Relaxed crystal structures

MnCo2B2 (Cmmm), relaxed in r2SCAN:
{"group": "Cmmm", "cell": {"a": 2.847, "b": 11.8, "c": 2.752}, "sites": [["Mn", "2a", 0, 0, 0], ["Co", "4j", 0, 0.3467, 0.5], ["B", "4i", 0, 0.2048, 0]]}

MnFe2B2 (Cmmm), relaxed in r2SCAN:
{"group": "Cmmm", "cell": {"a": 2.895, "b": 11.008, "c": 2.875}, "sites": [["Mn", "2a", 0, 0, 0], ["Fe", "4j", 0, 0.3518, 0.5], ["B", "4i", 0, 0.2036, 0]]}

Mn3B2 (Cmmm), relaxed in r2SCAN:
{"group": "Cmmm", "cell": {"a": 2.974, "b": 11.098, "c": 2.929}, "sites": [["Mn", "2a", 0, 0, 0], ["Mn", "4j", 0, 0.3558, 0.5], ["B", "4i", 0, 0.206, 0]]}

W2MnB2 (Cmmm), relaxed in r2SCAN:
{"group": "Cmmm", "cell": {"a": 3.069, "b": 11.236, "c": 3.132}, "sites": [["Mn", "2a", 0, 0, 0], ["W", "4j", 0, 0.3599, 0.5], ["B", "4i", 0, 0.2045, 0]]}

MnIrB (P-62m), relaxed in r2SCAN:
{"group": "P-62m", "cell": {"a": 5.905, "c": 3.4}, "sites": [["Mn", "3g", 0.5963, 0, 0.5], ["Ir", "3f", 0.267, 0, 0], ["B", "2c", "1/3", "2/3", 0], ["B", "1b", 0, 0, 0.5]]}

MnRhB (P-62m), relaxed in r2SCAN:
{"group": "P-62m", "cell": {"a": 6.162, "c": 3.045}, "sites": [["Mn", "3g", 0.5934, 0, 0.5], ["Rh", "3f", 0.2567, 0, 0], ["B", "2c", "1/3", "2/3", 0], ["B", "1b", 0, 0, 0.5]]}

MnIrB (Pnma), relaxed in r2SCAN:
{"group": "Pnma", "cell": {"a": 6.101, "b": 3.49, "c": 6.535}, "sites": [["Mn", "4c", 0.0271, 0.25, 0.6689], ["Ir", "4c", 0.1638, 0.25, 0.0638], ["B", "4c", 0.7974, 0.25, 0.1264]]}

MnRhB (Pnma), relaxed in r2SCAN:
{"group": "Pnma", "cell": {"a": 6.095, "b": 3.394, "c": 6.589}, "sites": [["Mn", "4c", 0.0244, 0.25, 0.6686], ["Rh", "4c", 0.1621, 0.25, 0.0632], ["B", "4c", 0.7937, 0.25, 0.1278]]}

MnCo2B (Amm2), relaxed in r2SCAN:
{"group": "Amm2", "cell": {"a": 2.808, "b": 2.799, "c": 10.309}, "sites": [["Mn", "2a", 0, 0, 0], ["Co", "2b", 0.5, 0, 0.3621], ["Co", "2b", 0.5, 0, 0.6538], ["B", "2a", 0, 0, 0.2234]]}

MnFeB (Cmcm), relaxed in r2SCAN:
{"group": "Cmcm", "cell": {"a": 2.936, "b": 13.583, "c": 2.946}, "sites": [["Mn", "4c", 0, 0.3004, 0.25], ["Fe", "4c", 0, 0.0819, 0.25], ["B", "4c", 0, 0.4634, 0.25]]}
